Relaxed structures: Cmcm YGe3(010) on F-43m GaAs(110)

3 cells of YGe3(010) on 2 of GaAs(110), with [100] along [1-10]; the film is strained by −0.1% and −3.1% in the plane and +1.1% along its normal. The learned potential PET-MAD placed the film on the substrate, for up to three pairs of terminations. DFT then relaxed up to 6 Å on each side of the interface, with the rest of the substrate held and the rest of the film rigid, and the same atoms of each slab alone.

The interface (24 As, 24 Ga, 36 Ge and 12 Y atoms), relaxed in r2SCAN+rVV10:
96
Lattice="3.9949 0 0 0 11.2994 0 0 0 57.6" pbc="T T F"
As 3.987 1.229 7.021
As 3.987 6.878 7.021
Ga 1.99 2.421 7.69
Ga 1.99 8.071 7.69
Ga 3.994 0.015 9.174
Ga 3.994 5.665 9.174
As 1.995 4.246 9.274
As 1.995 9.896 9.274
As 3.994 1.387 11.24
As 3.994 7.037 11.24
Ga 1.997 2.811 11.271
Ga 1.997 8.46 11.271
Ga 0 0 13.253
As 1.998 4.237 13.253
Ga 0 5.65 13.253
As 1.998 9.887 13.253
As 0 1.412 15.251
Ga 1.998 2.825 15.251
As 0 7.062 15.251
Ga 1.998 8.475 15.251
Ga 0 0 17.248
As 1.998 4.237 17.248
Ga 0 5.65 17.248
As 1.998 9.887 17.248
As 0 1.412 19.246
Ga 1.998 2.825 19.246
As 0 7.062 19.246
Ga 1.998 8.475 19.246
Ga 0 0 21.243
As 1.998 4.237 21.243
Ga 0 5.65 21.243
As 1.998 9.887 21.243
As 0 1.412 23.241
Ga 1.998 2.825 23.241
As 0 7.062 23.241
Ga 1.998 8.475 23.241
Ga 3.993 5.577 25.194
As 1.996 9.974 25.195
Ga 3.993 0.08 25.295
As 1.996 4.163 25.272
Ga 1.995 8.421 27.026
As 3.992 7.048 27.096
As 3.991 1.365 27.434
Ga 1.994 2.845 27.369
As 1.993 4.442 29.282
Ga 3.99 5.941 29.289
As 1.992 9.433 29.253
Ga 3.989 10.951 29.276
Y 1.991 7.014 31.405
Y 1.991 10.736 31.747
Y 1.99 3.257 31.824
Ge 3.988 1.358 32.538
Ge 3.988 5.154 32.6
Ge 3.988 8.842 32.58
Ge 3.987 3.246 34.243
Ge 3.987 7.008 34.216
Ge 3.987 10.767 34.168
Y 1.99 1.34 35.182
Y 1.99 5.132 35.18
Y 1.99 8.89 35.164
Ge 3.987 1.357 37.442
Ge 3.987 5.123 37.442
Ge 3.987 8.89 37.442
Ge 1.991 3.239 37.499
Ge 1.991 7.005 37.499
Ge 1.991 10.771 37.499
Ge 3.99 1.356 39.915
Ge 3.99 5.123 39.915
Ge 3.99 8.889 39.915
Ge 1.99 3.241 39.972
Ge 1.99 7.008 39.972
Ge 1.99 10.774 39.972
Y 3.988 3.239 42.235
Y 3.988 7.005 42.235
Y 3.988 10.772 42.235
Ge 1.99 1.357 43.222
Ge 1.99 5.123 43.222
Ge 1.99 8.89 43.222
Ge 1.99 3.241 44.825
Ge 1.99 7.007 44.825
Ge 1.99 10.774 44.825
Y 3.988 1.356 45.815
Y 3.988 5.123 45.815
Y 3.988 8.889 45.815
Ge 1.987 1.355 48.089
Ge 3.99 3.239 48.15
Ge 1.987 5.122 48.089
Ge 3.99 7.006 48.15
Ge 1.987 8.888 48.089
Ge 3.99 10.772 48.15
Ge 1.986 1.352 50.588
Ge 3.983 3.234 50.634
Ge 1.986 5.118 50.588
Ge 3.983 7 50.634
Ge 1.986 8.884 50.588
Ge 3.983 10.767 50.634

The strained slab of Cmcm YGe3(010) alone (36 Ge and 12 Y atoms), relaxed in r2SCAN+rVV10:
48
Lattice="3.9949 0 0 0 11.2994 0 0 0 32" pbc="T T F"
Y 1.984 3.234 6.62
Y 1.984 7 6.62
Y 1.984 10.767 6.62
Ge 3.982 1.351 7.241
Ge 3.982 5.117 7.241
Ge 3.982 8.884 7.241
Ge 3.982 3.234 8.916
Ge 3.982 7 8.916
Ge 3.982 10.767 8.916
Y 1.984 1.35 9.914
Y 1.984 5.117 9.914
Y 1.984 8.883 9.914
Ge 3.982 1.351 12.156
Ge 1.986 3.233 12.213
Ge 3.982 5.118 12.156
Ge 1.986 6.999 12.213
Ge 3.982 8.884 12.156
Ge 1.986 10.766 12.213
Ge 3.984 1.35 14.63
Ge 3.984 5.117 14.63
Ge 3.984 8.883 14.63
Ge 1.984 3.236 14.686
Ge 1.984 7.002 14.686
Ge 1.984 10.769 14.686
Y 3.982 3.233 16.949
Y 3.982 6.999 16.949
Y 3.982 10.766 16.949
Ge 1.985 1.351 17.937
Ge 1.985 5.117 17.937
Ge 1.985 8.884 17.937
Ge 1.984 3.235 19.539
Ge 1.984 7.002 19.539
Ge 1.984 10.768 19.539
Y 3.983 1.351 20.529
Y 3.983 5.117 20.529
Y 3.983 8.883 20.529
Ge 1.982 1.35 22.803
Ge 1.982 5.116 22.803
Ge 1.982 8.883 22.803
Ge 3.984 3.233 22.864
Ge 3.984 7 22.864
Ge 3.984 10.767 22.864
Ge 1.981 1.346 25.302
Ge 3.978 3.228 25.349
Ge 1.981 5.112 25.302
Ge 3.978 6.995 25.349
Ge 1.981 8.879 25.302
Ge 3.978 10.761 25.349

The interface (24 As, 24 Ga, 36 Ge and 12 Y atoms), relaxed in r2SCAN+rVV10:
96
Lattice="3.9949 0 0 0 11.2994 0 0 0 57.6" pbc="T T F"
As 3.987 1.229 7.009
As 3.987 6.878 7.009
Ga 1.99 2.421 7.678
Ga 1.99 8.071 7.678
Ga 3.994 0.015 9.162
Ga 3.994 5.665 9.162
As 1.995 4.246 9.262
As 1.995 9.896 9.262
As 3.994 1.387 11.228
As 3.994 7.037 11.228
Ga 1.997 2.811 11.259
Ga 1.997 8.46 11.259
Ga 0 0 13.241
As 1.998 4.237 13.241
Ga 0 5.65 13.241
As 1.998 9.887 13.241
As 0 1.412 15.239
Ga 1.998 2.825 15.239
As 0 7.062 15.239
Ga 1.998 8.475 15.239
Ga 0 0 17.236
As 1.998 4.237 17.236
Ga 0 5.65 17.236
As 1.998 9.887 17.236
As 0 1.412 19.233
Ga 1.998 2.825 19.233
As 0 7.062 19.233
Ga 1.998 8.475 19.233
Ga 0 0 21.231
As 1.998 4.237 21.231
Ga 0 5.65 21.231
As 1.998 9.887 21.231
As 0 1.412 23.228
Ga 1.998 2.825 23.228
As 0 7.062 23.228
Ga 1.998 8.475 23.228
Ga 0 5.562 25.174
As 1.998 9.97 25.179
Ga 0 0.063 25.26
As 1.998 4.157 25.265
As 0.001 7.103 27.02
Ga 1.998 8.432 27.032
Ga 1.998 2.795 27.346
As 0.001 1.376 27.367
As 1.998 4.566 29.05
Ga 0.001 5.978 29.141
As 1.998 9.608 29.133
Ga 0 11.007 29.166
Ge 1.999 4.216 31.44
Ge 0 6.892 31.429
Ge 1.998 8.474 31.381
Ge 3.992 11.065 31.602
Ge 0.001 2.859 31.987
Ge 1.996 1.098 32.319
Y 0 8.906 33.758
Y 0 5.123 33.922
Y 3.995 1.364 34.389
Ge 1.997 7.03 35.015
Ge 1.998 3.298 35.107
Ge 1.997 10.714 35.064
Ge 1.997 1.362 36.68
Ge 1.997 5.129 36.68
Ge 1.997 8.895 36.68
Y 0.001 3.244 37.67
Y 0.001 7.011 37.67
Y 0.001 10.777 37.67
Ge 1.997 3.245 39.933
Ge 1.997 7.011 39.933
Ge 1.997 10.778 39.933
Ge 0.001 1.36 39.99
Ge 0.001 5.126 39.99
Ge 0.001 8.893 39.99
Ge 1.999 3.244 42.406
Ge 1.999 7.01 42.406
Ge 1.999 10.777 42.406
Ge 3.994 1.363 42.463
Ge 3.994 5.129 42.463
Ge 3.994 8.896 42.463
Y 1.998 1.36 44.726
Y 1.998 5.126 44.726
Y 1.998 8.893 44.726
Ge 0 3.245 45.714
Ge 0 7.011 45.714
Ge 0 10.777 45.714
Ge 0.002 1.361 47.322
Ge 0.002 5.127 47.322
Ge 0.002 8.893 47.322
Y 2 3.242 48.244
Y 2 7.009 48.244
Y 2 10.775 48.244
Ge 0.004 3.23 50.716
Ge 0.004 6.997 50.716
Ge 0.004 10.763 50.716
Ge 2.018 1.363 50.754
Ge 2.018 5.129 50.754
Ge 2.018 8.896 50.754

The strained slab of Cmcm YGe3(010) alone (36 Ge and 12 Y atoms), relaxed in r2SCAN+rVV10:
48
Lattice="3.9949 0 0 0 11.2994 0 0 0 33.6" pbc="T T F"
Ge 3.271 1.275 6.659
Ge 1.941 4.755 7.186
Ge 1.937 9.093 7.186
Ge 3.936 3.333 7.806
Ge 3.931 10.515 7.806
Ge 2.018 6.924 8.446
Y 3.991 1.274 10.111
Y 3.975 5.058 10.088
Y 3.975 8.79 10.089
Ge 1.991 3.144 11.007
Ge 1.991 10.704 11.007
Ge 1.959 6.924 11.082
Ge 1.999 1.275 12.637
Ge 1.999 5.041 12.637
Ge 1.999 8.808 12.637
Y 0.002 3.156 13.627
Y 0.002 6.923 13.627
Y 0.002 10.689 13.627
Ge 0.002 1.272 15.947
Ge 1.998 3.157 15.89
Ge 0.002 5.039 15.947
Ge 1.998 6.924 15.89
Ge 0.002 8.805 15.947
Ge 1.998 10.69 15.89
Ge 0.001 1.275 18.42
Ge 2.001 3.156 18.363
Ge 0.001 5.042 18.42
Ge 2.001 6.923 18.363
Ge 0.001 8.808 18.42
Ge 2.001 10.689 18.363
Y 1.999 1.272 20.683
Y 1.999 5.039 20.683
Y 1.999 8.805 20.683
Ge 0.002 3.157 21.671
Ge 0.002 6.923 21.671
Ge 0.002 10.69 21.671
Ge 0.003 1.273 23.279
Ge 0.003 5.04 23.279
Ge 0.003 8.806 23.279
Y 2.001 3.155 24.201
Y 2.001 6.921 24.201
Y 2.001 10.688 24.201
Ge 2.019 1.275 26.711
Ge 0.005 3.143 26.674
Ge 2.019 5.042 26.711
Ge 0.005 6.909 26.674
Ge 2.019 8.808 26.711
Ge 0.005 10.675 26.674

The interface (24 As, 24 Ga, 36 Ge and 12 Y atoms), relaxed in r2SCAN+rVV10:
96
Lattice="3.9949 0 0 0 11.2994 0 0 0 57.6" pbc="T T F"
As 3.987 1.229 7.11
As 3.987 6.878 7.11
Ga 1.99 2.421 7.779
Ga 1.99 8.071 7.779
Ga 3.994 0.015 9.264
Ga 3.994 5.665 9.264
As 1.995 4.246 9.364
As 1.995 9.896 9.364
As 3.994 1.387 11.329
As 3.994 7.037 11.329
Ga 1.997 2.811 11.361
Ga 1.997 8.46 11.361
Ga 0 0 13.343
As 1.998 4.237 13.343
Ga 0 5.65 13.343
As 1.998 9.887 13.343
As 0 1.412 15.34
Ga 1.998 2.825 15.34
As 0 7.062 15.34
Ga 1.998 8.475 15.34
Ga 0 0 17.338
As 1.998 4.237 17.338
Ga 0 5.65 17.338
As 1.998 9.887 17.338
As 0 1.412 19.335
Ga 1.998 2.825 19.335
As 0 7.062 19.335
Ga 1.998 8.475 19.335
Ga 0 0 21.333
As 1.998 4.237 21.333
Ga 0 5.65 21.333
As 1.998 9.887 21.333
As 0 1.412 23.33
Ga 1.998 2.825 23.33
As 0 7.062 23.33
Ga 1.998 8.475 23.33
As 1.998 4.346 25.249
Ga 0.007 11.199 25.273
Ga 3.994 5.74 25.389
As 2.003 9.792 25.386
As 0.021 1.467 27.104
Ga 2.019 2.81 27.083
As 0.007 7.029 27.537
Ga 2.004 8.46 27.506
Ga 3.978 0.272 29.185
As 2.024 3.914 29.208
Ga 0.011 5.28 29.296
As 1.973 10.173 29.287
Ge 3.709 1.377 31.508
Ge 1.729 2.919 31.634
Ge 0.46 5.173 31.837
Ge 2.503 10.336 31.786
Ge 2.225 6.949 32.041
Ge 0.241 8.59 32.003
Ge 0.136 1.235 34.078
Ge 2.036 3.14 34.346
Ge 3.988 5.002 34.305
Ge 0.093 8.768 34.441
Ge 1.987 10.663 34.407
Ge 2.1 6.899 34.513
Y 0.053 3.122 36.694
Y 0.053 6.888 36.694
Y 0.053 10.655 36.694
Ge 2.051 1.24 37.681
Ge 2.051 5.006 37.681
Ge 2.051 8.773 37.681
Ge 2.05 3.124 39.284
Ge 2.05 6.89 39.284
Ge 2.05 10.657 39.284
Y 0.054 1.239 40.273
Y 0.054 5.006 40.273
Y 0.054 8.772 40.273
Ge 2.05 1.24 42.536
Ge 2.05 5.006 42.536
Ge 2.05 8.773 42.536
Ge 0.054 3.121 42.594
Ge 0.054 6.888 42.594
Ge 0.054 10.654 42.594
Ge 2.053 1.239 45.01
Ge 2.053 5.005 45.01
Ge 2.053 8.772 45.01
Ge 0.053 3.124 45.067
Ge 0.053 6.891 45.067
Ge 0.053 10.657 45.067
Y 2.051 3.122 47.301
Y 2.051 6.888 47.301
Y 2.051 10.655 47.301
Ge 0.054 1.241 48.306
Ge 0.054 5.007 48.306
Ge 0.054 8.774 48.306
Ge 0.051 3.123 50.012
Ge 0.051 6.889 50.012
Ge 0.051 10.656 50.012
Y 2.049 1.242 50.572
Y 2.049 5.008 50.572
Y 2.049 8.775 50.572

The strained slab of Cmcm YGe3(010) alone (36 Ge and 12 Y atoms), relaxed in r2SCAN+rVV10:
48
Lattice="3.9949 0 0 0 11.2994 0 0 0 32" pbc="T T F"
Ge 0.055 1.221 6.603
Ge 0.057 4.987 6.601
Ge 0.053 8.754 6.602
Ge 2.051 3.104 6.67
Ge 2.054 6.871 6.67
Ge 2.056 10.637 6.67
Ge 0.058 1.222 9.094
Ge 0.057 4.989 9.092
Ge 0.06 8.755 9.093
Ge 2.056 3.105 9.179
Ge 2.055 6.872 9.179
Ge 2.054 10.639 9.179
Y 0.059 3.107 11.47
Y 0.059 6.873 11.47
Y 0.059 10.64 11.47
Ge 2.057 1.225 12.458
Ge 2.057 4.991 12.458
Ge 2.057 8.758 12.458
Ge 2.056 3.109 14.061
Ge 2.056 6.875 14.061
Ge 2.056 10.642 14.061
Y 0.059 1.224 15.05
Y 0.059 4.991 15.05
Y 0.059 8.757 15.05
Ge 2.056 1.225 17.313
Ge 2.056 4.991 17.313
Ge 2.056 8.758 17.313
Ge 0.06 3.106 17.371
Ge 0.06 6.873 17.371
Ge 0.06 10.639 17.371
Ge 2.058 1.224 19.787
Ge 0.058 3.109 19.844
Ge 2.058 4.99 19.787
Ge 0.058 6.876 19.844
Ge 2.058 8.757 19.787
Ge 0.058 10.642 19.844
Y 2.057 3.107 22.078
Y 2.057 6.873 22.078
Y 2.057 10.64 22.078
Ge 0.059 1.226 23.083
Ge 0.059 4.992 23.083
Ge 0.059 8.759 23.083
Ge 0.057 3.108 24.789
Ge 0.057 6.874 24.789
Ge 0.057 10.641 24.789
Y 2.055 1.227 25.349
Y 2.055 4.993 25.349
Y 2.055 8.76 25.349
